Relaxed structures from a DFT study of Ru substituting for Ni at the Σ3 (112)[1-10] symmetric tilt grain boundary in CsCl-type NiAl

They can include metastable forms and reference structures, such as a clean host or a free molecule. Learned potentials proposed many of the starting structures, and made any amorphous part.

A periodic cell (Al64Ni63Ru), relaxed in r2SCAN:
128
Lattice="11.455 0 0 0 11.455 0 0 0 11.455" pbc="T T T"
Ni 2.857 0.001 0.001
Ni 5.726 0 0.001
Ni 8.595 0 0
Ru 11.454 0 0
Ni 2.874 2.875 0
Ni 5.725 2.872 0.001
Ni 8.579 2.876 0.001
Ni 11.453 2.86 0.001
Ni 2.87 5.729 0
Ni 5.726 5.728 0.001
Ni 8.582 5.727 0.001
Ni 11.453 5.728 0.001
Ni -0.001 8.596 0
Ni 2.873 8.58 0
Ni 5.727 8.584 0
Ni 8.578 8.58 0.001
Al 4.299 1.431 1.433
Al 7.154 1.431 1.432
Al 1.43 4.301 1.433
Al 4.296 4.298 1.436
Al 7.156 4.298 1.436
Al 10.022 4.301 1.433
Al 1.43 7.155 1.433
Al 4.296 7.158 1.436
Al 7.156 7.157 1.436
Al 10.021 7.155 1.432
Al 4.299 10.024 1.432
Al 7.154 10.024 1.433
Al 1.451 1.452 1.452
Al 10.002 1.451 1.452
Al 1.45 10.004 1.453
Al 10.002 10.004 1.452
Ni 2.874 0 2.876
Ni 5.726 0 2.873
Ni 8.577 0 2.877
Ni 11.454 0 2.857
Ni 2.866 2.868 2.868
Ni 5.726 2.864 2.865
Ni 8.586 2.867 2.868
Ni 11.453 2.876 2.876
Ni 2.863 5.728 2.865
Ni 5.726 5.728 2.868
Ni 8.589 5.728 2.865
Ni 11.453 5.729 2.873
Ni 2.866 8.588 2.868
Ni 5.726 8.591 2.865
Ni 8.586 8.588 2.868
Ni 11.453 8.579 2.876
Al 1.43 1.431 4.301
Al 4.296 1.435 4.298
Al 7.156 1.436 4.298
Al 10.022 1.432 4.301
Al 1.434 4.298 4.298
Al 4.295 4.297 4.298
Al 7.157 4.297 4.298
Al 10.018 4.298 4.298
Al 1.434 7.158 4.298
Al 4.295 7.159 4.298
Al 7.157 7.158 4.297
Al 10.018 7.157 4.298
Al 1.429 10.024 4.301
Al 4.296 10.02 4.298
Al 7.156 10.02 4.298
Al 10.022 10.024 4.301
Ni 2.87 0 5.728
Ni 5.726 0 5.728
Ni 8.582 0 5.728
Ni 11.453 0 5.728
Ni 2.862 2.864 5.728
Ni 5.726 2.867 5.728
Ni 8.59 2.864 5.728
Ni 11.454 2.872 5.728
Ni 2.866 5.728 5.728
Ni 5.726 5.728 5.728
Ni 8.586 5.728 5.728
Ni 11.453 5.728 5.728
Ni 2.862 8.591 5.728
Ni 5.726 8.588 5.728
Ni 8.589 8.591 5.728
Ni 11.453 8.583 5.729
Al 1.43 1.431 7.156
Al 4.296 1.436 7.158
Al 7.156 1.436 7.158
Al 10.023 1.432 7.155
Al 1.434 4.298 7.158
Al 4.295 4.297 7.159
Al 7.156 4.297 7.159
Al 10.018 4.297 7.158
Al 1.434 7.157 7.158
Al 4.295 7.158 7.159
Al 7.156 7.158 7.159
Al 10.018 7.157 7.158
Al 1.43 10.024 7.155
Al 4.296 10.02 7.158
Al 7.156 10.02 7.158
Al 10.022 10.025 7.155
Ni 2.875 0 8.579
Ni 5.726 0 8.584
Ni 8.578 0.001 8.58
Ni 11.453 0 8.599
Ni -0.001 2.876 8.58
Ni 2.865 2.867 8.588
Ni 5.726 2.864 8.591
Ni 8.586 2.867 8.588
Ni 2.862 5.728 8.591
Ni 5.726 5.728 8.588
Ni 8.589 5.728 8.591
Ni 11.454 5.727 8.584
Ni 2.866 8.588 8.588
Ni 5.726 8.591 8.591
Ni 8.586 8.588 8.588
Ni 11.454 8.58 8.58
Al 4.298 1.432 10.024
Al 7.153 1.432 10.024
Al 1.45 1.452 10.004
Al 10.002 1.452 10.004
Al 1.43 4.3 10.024
Al 4.296 4.298 10.02
Al 7.156 4.298 10.02
Al 10.021 4.301 10.023
Al 1.43 7.155 10.023
Al 4.296 7.157 10.02
Al 7.156 7.157 10.02
Al 10.021 7.155 10.024
Al 1.45 10.004 10.004
Al 4.299 10.024 10.024
Al 7.153 10.024 10.023
Al 10.001 10.003 10.004

A periodic cell (Al88Ni87Ru), relaxed in r2SCAN with the first 24 atoms held:
176
Lattice="8.0999 4.9602 0 -8.0999 4.9602 0 0 0 25.9508" pbc="T T T"
Al -1.013 0.835 0
Ni -5.063 3.319 0
Ni -1.013 3.319 0
Ni 3.037 3.319 0
Al -5.063 5.794 0
Al -1.012 5.795 0
Al 3.037 5.795 0
Ni -1.012 8.279 0
Al -3.038 2.48 1.306
Al 1.012 2.48 1.306
Ni -7.088 4.926 1.26
Ni -3.038 4.926 1.26
Ni 1.012 4.926 1.26
Ni 5.063 4.926 1.26
Al -3.037 7.44 1.306
Al 1.012 7.44 1.306
Al -3.038 2.48 24.645
Al 1.012 2.48 24.645
Al -3.037 7.44 24.645
Al 1.012 7.44 24.645
Ni -7.088 4.926 24.691
Ni -3.038 4.926 24.691
Ni 1.012 4.926 24.691
Ni 5.063 4.926 24.691
Ni -1.013 1.647 2.353
Al -5.063 4.137 2.381
Al -1.012 4.137 2.381
Al 3.038 4.138 2.382
Ni -5.063 6.607 2.353
Ni -1.012 6.606 2.353
Ni 3.037 6.607 2.352
Al -1.013 9.098 2.382
Al 1.011 0.83 3.559
Ni -3.038 3.329 3.574
Ni 1.012 3.327 3.579
Ni 5.062 3.328 3.58
Al -3.038 5.791 3.558
Al 1.013 5.79 3.559
Al 5.062 5.79 3.559
Ni 1.012 8.288 3.579
Al -1.014 2.49 4.722
Al 3.037 2.489 4.722
Ni -5.063 4.974 4.728
Ni -1.014 4.974 4.727
Ni 3.037 4.973 4.733
Ni 7.086 4.974 4.733
Al -1.012 7.45 4.722
Al 3.038 7.45 4.721
Ni 1.011 1.676 5.879
Al -3.038 4.146 5.902
Al 1.011 4.147 5.906
Al 5.062 4.148 5.91
Ni -3.038 6.636 5.879
Ni 1.014 6.636 5.878
Ni 5.062 6.636 5.873
Al 1.013 9.108 5.905
Al -1.017 0.825 7.061
Ni -5.06 3.299 7.086
Ni -1.015 3.299 7.087
Ni 3.036 3.298 7.085
Al -5.064 5.785 7.054
Al -1.011 5.785 7.054
Al 3.041 5.785 7.06
Ni -1.01 8.259 7.085
Al -3.038 2.474 8.238
Al 1.008 2.486 8.244
Ni -7.09 4.961 8.234
Ni -3.037 4.954 8.232
Ni 1.015 4.961 8.235
Al -3.037 7.439 8.24
Al 1.016 7.447 8.243
Ni 5.062 4.943 8.253
Ni -1.012 1.645 9.388
Al -5.064 4.141 9.403
Al -1.011 4.141 9.404
Al 3.031 4.141 9.411
Ni -5.068 6.607 9.372
Ni -1.007 6.608 9.373
Ni 3.036 6.604 9.387
Al -1.006 9.102 9.411
Al 1.016 0.842 10.583
Ni -3.038 3.305 10.598
Ni 1.008 3.335 10.628
Ni 5.062 3.339 10.596
Al -3.038 5.784 10.562
Al 1.009 5.802 10.583
Al 5.062 5.794 10.585
Ni 1.017 8.295 10.627
Al -1.017 2.492 11.665
Al 3.029 2.492 11.667
Ni -5.072 4.983 11.705
Ni -1.002 4.985 11.708
Ni 3.031 5.02 11.71
Ni 7.094 5.021 11.71
Al -1.006 7.453 11.666
Al 3.04 7.452 11.664
Ni 0.988 1.649 12.974
Al -3.038 4.102 12.974
Al 1.014 4.139 12.975
Al 5.062 4.156 12.974
Ru -3.04 6.605 12.974
Ni 1.031 6.609 12.973
Ni 5.059 6.603 12.973
Al 1.01 9.1 12.974
Ni -5.073 4.98 14.242
Ni -1.004 4.98 14.243
Ni 3.03 5.016 14.239
Ni 7.093 5.016 14.238
Al -1.017 2.488 14.285
Al 3.029 2.488 14.283
Al -1.006 7.449 14.283
Al 3.04 7.448 14.284
Ni 1.007 3.332 15.321
Ni 1.017 8.293 15.321
Al 1.015 0.84 15.366
Ni -3.039 3.304 15.351
Ni 5.062 3.337 15.353
Al -3.038 5.782 15.387
Al 1.008 5.8 15.366
Al 5.062 5.792 15.363
Al -5.064 4.139 16.545
Al -1.012 4.139 16.546
Al 3.03 4.14 16.538
Al -1.006 9.1 16.538
Ni -1.012 1.642 16.562
Ni -5.07 6.606 16.578
Ni -1.008 6.606 16.577
Ni 3.036 6.603 16.561
Al -3.038 2.473 17.711
Al 1.008 2.485 17.706
Ni 5.063 4.942 17.697
Ni -7.09 4.96 17.716
Ni -3.038 4.953 17.719
Ni 1.014 4.959 17.716
Al -3.038 7.438 17.709
Al 1.016 7.445 17.705
Al -1.017 0.824 18.889
Ni -5.06 3.297 18.864
Ni -1.015 3.298 18.864
Ni 3.035 3.297 18.865
Al -5.064 5.784 18.895
Al -1.012 5.784 18.895
Al 3.041 5.784 18.889
Ni -1.011 8.257 18.865
Al -3.038 4.145 20.047
Al 1.011 4.146 20.045
Al 5.062 4.147 20.04
Al 1.013 9.106 20.044
Ni 1.01 1.674 20.071
Ni -3.038 6.634 20.071
Ni 1.013 6.634 20.071
Ni 5.062 6.635 20.076
Al -1.013 2.488 21.229
Al 3.037 2.488 21.229
Ni -5.063 4.973 21.222
Ni -1.014 4.973 21.222
Ni 3.037 4.972 21.216
Ni 7.086 4.972 21.216
Al -1.012 7.448 21.228
Al 3.038 7.449 21.229
Al 1.011 0.829 22.392
Ni -3.038 3.328 22.376
Ni 1.013 3.326 22.372
Ni 5.062 3.326 22.37
Al -3.038 5.79 22.392
Al 1.013 5.789 22.391
Al 5.062 5.789 22.392
Ni 1.012 8.286 22.371
Ni -1.013 1.646 23.599
Al -5.064 4.137 23.57
Al -1.012 4.137 23.57
Al 3.037 4.137 23.568
Ni -5.063 6.606 23.598
Ni -1.012 6.606 23.597
Ni 3.037 6.607 23.598
Al -1.013 9.097 23.567

A periodic cell (Al88Ni87Ru), relaxed in r2SCAN with the first 24 atoms held:
176
Lattice="8.0999 4.9602 0 -8.0999 4.9602 0 0 0 25.9508" pbc="T T T"
Al -1.013 0.835 0
Ni -5.063 3.319 0
Ni -1.013 3.319 0
Ni 3.037 3.319 0
Al -5.063 5.794 0
Al -1.012 5.795 0
Al 3.037 5.795 0
Ni -1.012 8.279 0
Al -3.038 2.48 1.306
Al 1.012 2.48 1.306
Ni -7.088 4.926 1.26
Ni -3.038 4.926 1.26
Ni 1.012 4.926 1.26
Ni 5.063 4.926 1.26
Al -3.037 7.44 1.306
Al 1.012 7.44 1.306
Al -3.038 2.48 24.645
Al 1.012 2.48 24.645
Al -3.037 7.44 24.645
Al 1.012 7.44 24.645
Ni -7.088 4.926 24.691
Ni -3.038 4.926 24.691
Ni 1.012 4.926 24.691
Ni 5.063 4.926 24.691
Ni -5.064 6.606 2.35
Ni -1.012 6.605 2.35
Ni -1.014 1.647 2.353
Al -5.062 4.136 2.381
Al -1.013 4.136 2.381
Al 3.037 4.138 2.382
Ni 3.037 6.607 2.352
Al -1.012 9.098 2.383
Al 1.011 0.829 3.559
Ni -3.037 3.329 3.572
Ni 1.009 3.326 3.581
Ni 5.062 3.327 3.579
Al -3.038 5.787 3.553
Al 1.013 5.789 3.559
Al 5.062 5.791 3.565
Ni 1.016 8.286 3.581
Al -1.019 2.484 4.726
Al 3.035 2.486 4.715
Ni -5.06 4.971 4.728
Ni -1.016 4.972 4.729
Ni 3.035 4.969 4.735
Ni 7.089 4.969 4.734
Al -1.011 7.446 4.715
Al 3.043 7.444 4.725
Ni 1.012 1.674 5.877
Al -3.038 4.134 5.902
Al 1.006 4.147 5.909
Al 5.062 4.141 5.904
Ni -3.038 6.625 5.866
Ni 1.012 6.635 5.877
Ni 5.062 6.614 5.908
Al 1.018 9.108 5.908
Al -1.005 0.822 7.065
Ni -5.061 3.295 7.09
Ni -1.015 3.295 7.091
Ni 3.033 3.292 7.066
Al -5.059 5.783 7.054
Al -1.016 5.783 7.055
Al 3.029 5.782 7.065
Ni -1.008 8.253 7.065
Al 1.014 2.489 8.243
Ni -3.038 4.939 8.227
Ni 5.062 4.946 8.245
Ni -7.065 4.973 8.244
Ni 0.989 4.973 8.245
Al -3.038 7.424 8.208
Al 1.011 7.449 8.243
Al -3.038 2.474 8.252
Ni -1.002 1.654 9.392
Al -5.056 4.139 9.413
Al -1.02 4.139 9.414
Al 3.004 4.148 9.396
Ni -5.057 6.607 9.389
Ni -1.019 6.608 9.39
Ni 3.027 6.614 9.392
Al -0.98 9.109 9.396
Al 1.015 0.826 10.592
Ni -3.038 3.315 10.631
Ni 0.992 3.317 10.624
Ru 5.062 3.312 10.599
Al -3.039 5.758 10.594
Al 1.009 5.787 10.593
Al 5.062 5.817 10.594
Ni 1.032 8.277 10.624
Al -1.017 2.477 11.678
Al 3.001 2.463 11.684
Ni -5.067 4.975 11.724
Ni -1.01 4.976 11.725
Ni 3.033 4.991 11.718
Ni 7.093 4.992 11.718
Al -0.977 7.424 11.686
Al 3.04 7.436 11.679
Ni 0.993 1.639 12.975
Al -3.039 4.137 12.992
Al 1.011 4.127 12.984
Al 5.062 4.144 13.001
Ni -3.04 6.609 12.979
Ni 1.028 6.598 12.976
Ni 5.06 6.62 12.992
Al 1.012 9.088 12.984
Ni -5.066 5.013 14.24
Ni -1.011 5.013 14.241
Ni 3.032 5.008 14.249
Ni 7.09 5.008 14.249
Al -1.018 2.497 14.293
Al 3.033 2.493 14.299
Al -1.011 7.453 14.3
Al 3.041 7.458 14.293
Ni -3.039 3.329 15.35
Ni 1.008 3.329 15.339
Ni 5.06 3.33 15.344
Ni 1.015 8.289 15.338
Al 1.013 0.838 15.371
Al -3.038 5.8 15.362
Al 1.01 5.798 15.372
Al 5.062 5.799 15.37
Al -5.064 4.147 16.544
Al -1.013 4.147 16.544
Al 3.035 4.146 16.548
Al -1.012 9.106 16.547
Ni -1.012 1.649 16.566
Ni -5.063 6.608 16.57
Ni -1.014 6.607 16.57
Ni 3.035 6.609 16.565
Al -3.038 2.484 17.71
Al 1.012 2.486 17.709
Ni -7.089 4.963 17.722
Ni -3.038 4.961 17.713
Ni 1.013 4.963 17.722
Ni 5.062 4.961 17.718
Al -3.038 7.445 17.71
Al 1.011 7.446 17.709
Al -1.014 0.828 18.893
Ni -5.063 3.301 18.863
Ni -1.012 3.3 18.864
Ni 3.037 3.3 18.867
Al -5.063 5.788 18.894
Al -1.014 5.788 18.894
Al 3.037 5.789 18.893
Ni -1.012 8.26 18.867
Al -3.038 4.148 20.044
Al 1.011 4.148 20.047
Al 5.062 4.148 20.046
Al 1.012 9.108 20.047
Ni 1.011 1.676 20.074
Ni -3.039 6.636 20.074
Ni 1.011 6.636 20.074
Ni 5.061 6.636 20.074
Al -1.013 2.491 21.229
Al 3.037 2.49 21.23
Ni -5.063 4.975 21.221
Ni -1.014 4.975 21.221
Ni 3.036 4.975 21.22
Ni 7.087 4.975 21.221
Al -1.013 7.45 21.23
Al 3.037 7.451 21.229
Al 1.012 0.83 22.393
Ni -3.038 3.328 22.371
Ni 1.012 3.327 22.372
Ni 5.062 3.328 22.372
Al -3.038 5.791 22.393
Al 1.012 5.79 22.393
Al 5.062 5.791 22.393
Ni 1.012 8.287 22.371
Ni -1.013 1.647 23.599
Al -5.063 4.138 23.57
Al -1.013 4.138 23.569
Al 3.037 4.138 23.569
Ni -5.063 6.608 23.599
Ni -1.013 6.608 23.599
Ni 3.037 6.607 23.599
Al -1.013 9.098 23.569

A periodic cell (Al88Ni87Ru), relaxed in r2SCAN with the first 24 atoms held:
176
Lattice="8.0999 4.9602 0 -8.0999 4.9602 0 0 0 25.9508" pbc="T T T"
Al -1.013 0.835 0
Ni -5.063 3.319 0
Ni -1.013 3.319 0
Ni 3.037 3.319 0
Al -5.063 5.794 0
Al -1.012 5.795 0
Al 3.037 5.795 0
Ni -1.012 8.279 0
Al -3.038 2.48 1.306
Al 1.012 2.48 1.306
Ni -7.088 4.926 1.26
Ni -3.038 4.926 1.26
Ni 1.012 4.926 1.26
Ni 5.063 4.926 1.26
Al -3.037 7.44 1.306
Al 1.012 7.44 1.306
Al -3.038 2.48 24.645
Al 1.012 2.48 24.645
Al -3.037 7.44 24.645
Al 1.012 7.44 24.645
Ni -7.088 4.926 24.691
Ni -3.038 4.926 24.691
Ni 1.012 4.926 24.691
Ni 5.063 4.926 24.691
Ni -1.013 1.651 2.344
Al -5.063 4.139 2.381
Al -1.013 4.137 2.376
Al 3.037 4.139 2.381
Ni -5.065 6.609 2.355
Ni -1.013 6.61 2.35
Ni 3.039 6.609 2.354
Al -1.012 9.102 2.388
Al 1.005 0.83 3.562
Ni -3.033 3.33 3.577
Ni 1.008 3.33 3.578
Ni 5.059 3.328 3.579
Al -3.039 5.791 3.552
Al 1.013 5.791 3.552
Al 5.069 5.791 3.562
Ni 1.016 8.288 3.579
Al -1.013 2.483 4.72
Al 3.031 2.498 4.724
Ni -5.061 4.982 4.727
Ni -1.013 4.97 4.718
Ni 3.035 4.982 4.728
Al -1.013 7.45 4.715
Al 3.044 7.458 4.724
Ni 7.087 4.958 4.761
Ni 1.012 1.679 5.883
Al -3.034 4.151 5.903
Al 1.008 4.151 5.904
Al 5.051 4.151 5.908
Ni -3.042 6.637 5.856
Ni 1.017 6.637 5.857
Ni 5.062 6.639 5.883
Al 1.023 9.111 5.907
Al -1.013 5.782 7.025
Al -1.013 0.832 7.068
Ni -5.039 3.32 7.098
Ni -1.013 3.292 7.085
Ni 3.014 3.32 7.099
Al -5.059 5.8 7.059
Al 3.035 5.8 7.06
Ni -1.013 8.271 7.075
Ni -7.076 4.979 8.233
Ni -3.033 4.967 8.239
Ni 1.007 4.968 8.24
Ni 5.053 4.977 8.234
Al -3.068 7.46 8.226
Al 1.043 7.461 8.227
Al -3.033 2.489 8.252
Al 1.008 2.489 8.252
Ni -1.013 1.65 9.405
Al -5.06 4.139 9.417
Al -1.013 4.118 9.426
Al 3.035 4.139 9.417
Ni -5.077 6.601 9.399
Ru -1.013 6.622 9.388
Ni 3.051 6.601 9.399
Al -1.011 9.134 9.418
Al 1.009 0.827 10.598
Ni -3.047 3.305 10.636
Ni 1.02 3.306 10.636
Ni 5.067 3.311 10.617
Al -3.055 5.777 10.616
Al 1.029 5.778 10.617
Al 5.066 5.787 10.598
Ni 1.008 8.272 10.619
Al -1.013 2.498 11.686
Al 3.042 2.471 11.681
Ni -5.078 4.978 11.712
Ni -1.012 5.005 11.738
Ni 3.054 4.977 11.712
Ni 7.087 5.025 11.736
Al 3.031 7.431 11.682
Al -1.013 7.466 11.716
Ni 1.013 1.639 12.987
Al -3.042 4.123 12.986
Al 1.015 4.123 12.986
Al 5.062 4.122 12.986
Ni -3.04 6.599 13.007
Ni 1.011 6.599 13.007
Ni 5.058 6.599 12.986
Al 1.012 9.083 12.986
Ni -5.065 4.994 14.244
Ni -1.013 4.981 14.248
Ni 3.039 4.994 14.243
Ni 7.087 4.98 14.245
Al -1.013 2.467 14.294
Al 3.035 2.481 14.293
Al -1.014 7.428 14.306
Al 3.038 7.441 14.293
Ni -3.036 3.309 15.339
Ni 1.009 3.31 15.339
Ni 5.059 3.313 15.344
Ni 1.014 8.273 15.343
Al 1.011 0.82 15.369
Al -3.039 5.778 15.374
Al 1.012 5.778 15.374
Al 5.063 5.78 15.368
Al -5.062 4.131 16.545
Al -1.013 4.125 16.547
Al 3.035 4.131 16.545
Al -1.013 9.087 16.548
Ni -1.014 1.628 16.571
Ni -5.065 6.594 16.565
Ni -1.014 6.587 16.573
Ni 3.037 6.594 16.565
Al -3.038 2.471 17.708
Al 1.011 2.47 17.709
Ni -7.087 4.945 17.717
Ni -3.037 4.945 17.721
Ni 1.011 4.945 17.721
Ni 5.062 4.945 17.717
Al -3.04 7.43 17.711
Al 1.013 7.43 17.71
Al -1.013 0.814 18.894
Ni -5.062 3.289 18.865
Ni -1.013 3.286 18.868
Ni 3.036 3.289 18.865
Al -5.063 5.776 18.893
Al -1.013 5.774 18.896
Al 3.037 5.776 18.892
Ni -1.013 8.245 18.865
Al -3.039 4.138 20.047
Al 1.012 4.138 20.047
Al 5.062 4.138 20.046
Al 1.012 9.098 20.046
Ni 1.011 1.666 20.073
Ni -3.039 6.626 20.075
Ni 1.012 6.626 20.075
Ni 5.062 6.626 20.072
Al -1.013 2.482 21.231
Al 3.037 2.483 21.23
Ni -5.064 4.968 21.221
Ni -1.014 4.966 21.222
Ni 3.037 4.968 21.221
Ni 7.086 4.967 21.221
Al -1.013 7.443 21.23
Al 3.037 7.444 21.23
Al 1.012 0.826 22.393
Ni -3.038 3.323 22.372
Ni 1.012 3.323 22.372
Ni 5.062 3.323 22.371
Al -3.038 5.786 22.394
Al 1.012 5.786 22.394
Al 5.062 5.786 22.393
Ni 1.012 8.283 22.371
Ni -1.013 1.645 23.599
Al -5.063 4.135 23.569
Al -1.013 4.135 23.57
Al 3.037 4.135 23.57
Ni -5.063 6.605 23.6
Ni -1.013 6.605 23.599
Ni 3.037 6.605 23.599
Al -1.013 9.095 23.569

A periodic cell (Al88Ni87Ru), relaxed in r2SCAN with the first 24 atoms held:
176
Lattice="8.0999 4.9602 0 -8.0999 4.9602 0 0 0 25.9508" pbc="T T T"
Al -1.013 0.835 0
Ni -5.063 3.319 0
Ni -1.013 3.319 0
Ni 3.037 3.319 0
Al -5.063 5.794 0
Al -1.012 5.795 0
Al 3.037 5.795 0
Ni -1.012 8.279 0
Al -3.038 2.48 1.306
Al 1.012 2.48 1.306
Ni -7.088 4.926 1.26
Ni -3.038 4.926 1.26
Ni 1.012 4.926 1.26
Ni 5.063 4.926 1.26
Al -3.037 7.44 1.306
Al 1.012 7.44 1.306
Al -3.038 2.48 24.645
Al 1.012 2.48 24.645
Al -3.037 7.44 24.645
Al 1.012 7.44 24.645
Ni -7.088 4.926 24.691
Ni -3.038 4.926 24.691
Ni 1.012 4.926 24.691
Ni 5.063 4.926 24.691
Ni -1.013 1.651 2.348
Al -5.063 4.141 2.382
Al -1.013 4.141 2.38
Al 3.037 4.142 2.382
Ni -5.063 6.611 2.353
Ni -1.013 6.61 2.351
Ni 3.037 6.611 2.353
Al -1.013 9.101 2.382
Al 1.011 0.836 3.559
Ni -3.037 3.333 3.577
Ni 1.011 3.333 3.576
Ni 5.061 3.333 3.579
Al -3.038 5.796 3.557
Al 1.012 5.796 3.557
Al 5.063 5.796 3.558
Ni 1.014 8.294 3.579
Al -1.013 2.498 4.718
Al 3.036 2.501 4.722
Ni -5.063 4.986 4.731
Ni -1.013 4.984 4.724
Ni 3.038 4.985 4.731
Ni 7.087 4.983 4.726
Al -1.012 7.46 4.721
Al 3.039 7.461 4.722
Ni 1.01 1.688 5.879
Al -3.037 4.158 5.899
Al 1.012 4.158 5.899
Al 5.064 4.158 5.905
Ni -3.039 6.646 5.874
Ni 1.014 6.645 5.874
Ni 5.064 6.648 5.879
Al 1.011 9.118 5.905
Al -1.013 5.799 7.048
Al -1.013 0.835 7.051
Ni -5.06 3.322 7.085
Ni -1.013 3.309 7.085
Ni 3.035 3.322 7.086
Al -5.064 5.809 7.061
Al 3.039 5.809 7.061
Ni -1.012 8.263 7.093
Al -3.036 2.503 8.24
Al 1.011 2.504 8.24
Ni -7.085 4.979 8.231
Ni -3.034 4.979 8.215
Ni 1.009 4.98 8.216
Ni 5.06 4.979 8.231
Al -3.045 7.463 8.239
Al 1.021 7.464 8.239
Ni -1.013 1.645 9.373
Al -5.058 4.179 9.406
Al -1.013 4.15 9.396
Al 3.033 4.178 9.406
Ni -5.078 6.647 9.4
Ni -1.013 6.625 9.364
Ni 3.052 6.647 9.4
Al -1.012 9.119 9.397
Al 1.011 0.861 10.582
Ni -3.043 3.352 10.616
Ni 1.018 3.353 10.616
Ni 5.055 3.365 10.599
Al -3.058 5.83 10.573
Al 1.033 5.831 10.574
Al 5.064 5.821 10.582
Ni 1.023 8.326 10.598
Al -1.012 7.507 11.644
Al -1.013 2.486 11.655
Al 3.038 2.529 11.672
Ni -5.075 5.043 11.722
Ni 3.05 5.042 11.721
Ni 7.088 5.023 11.701
Al 3.037 7.489 11.672
Ru -1.012 5.018 11.76
Ni 1.013 1.643 12.979
Al -3.066 4.129 13
Al 1.04 4.129 13
Al 5.061 4.134 12.972
Ni -3.054 6.615 12.974
Ni 1.027 6.616 12.975
Ni 5.055 6.603 12.98
Al 1.014 9.094 12.972
Ni -5.065 4.973 14.247
Ni 3.038 4.972 14.246
Ni 7.086 4.981 14.224
Al -1.014 2.478 14.278
Al 3.039 2.457 14.284
Ni -1.013 4.964 14.324
Al -1.013 7.404 14.261
Al 3.034 7.418 14.284
Ni -3.047 3.29 15.348
Ni 1.02 3.29 15.348
Ni 5.068 3.302 15.318
Ni 1.006 8.262 15.319
Al 1.009 0.81 15.361
Al -3.047 5.774 15.374
Al 1.021 5.774 15.374
Al 5.065 5.77 15.36
Al -5.071 4.117 16.542
Al 3.044 4.117 16.542
Al -1.013 9.075 16.527
Ni -1.013 1.619 16.557
Al -1.013 4.11 16.57
Ni -5.074 6.584 16.565
Ni -1.013 6.581 16.558
Ni 3.047 6.584 16.565
Al -3.036 2.459 17.714
Al 1.01 2.459 17.713
Ni -7.094 4.933 17.709
Ni -3.048 4.935 17.719
Ni 1.023 4.935 17.719
Ni 5.069 4.934 17.709
Al -3.04 7.421 17.701
Al 1.014 7.42 17.701
Ni -1.013 8.238 18.848
Al -1.012 0.807 18.89
Ni -5.063 3.282 18.864
Ni -1.012 3.278 18.876
Ni 3.038 3.281 18.865
Al -5.068 5.769 18.89
Al -1.013 5.768 18.888
Al 3.042 5.769 18.89
Al -3.04 4.133 20.046
Al 1.014 4.133 20.046
Al 5.065 4.132 20.041
Al 1.009 9.092 20.041
Ni 1.01 1.661 20.077
Ni -3.04 6.621 20.07
Ni 1.013 6.622 20.07
Ni 5.064 6.621 20.076
Al -1.013 2.479 21.234
Al 3.038 2.479 21.229
Ni -5.067 4.964 21.217
Ni -1.013 4.964 21.218
Ni 3.04 4.964 21.217
Ni 7.087 4.963 21.219
Al -1.013 7.44 21.223
Al 3.037 7.439 21.229
Al 1.011 0.823 22.393
Ni -3.039 3.321 22.373
Ni 1.014 3.321 22.373
Ni 5.064 3.321 22.371
Al -3.039 5.784 22.391
Al 1.013 5.784 22.391
Al 5.063 5.783 22.393
Ni 1.011 8.281 22.371
Ni -1.013 1.644 23.602
Al -5.064 4.134 23.568
Al -1.013 4.134 23.569
Al 3.038 4.134 23.568
Ni -5.063 6.604 23.599
Ni -1.012 6.603 23.595
Ni 3.037 6.604 23.599
Al -1.013 9.094 23.568
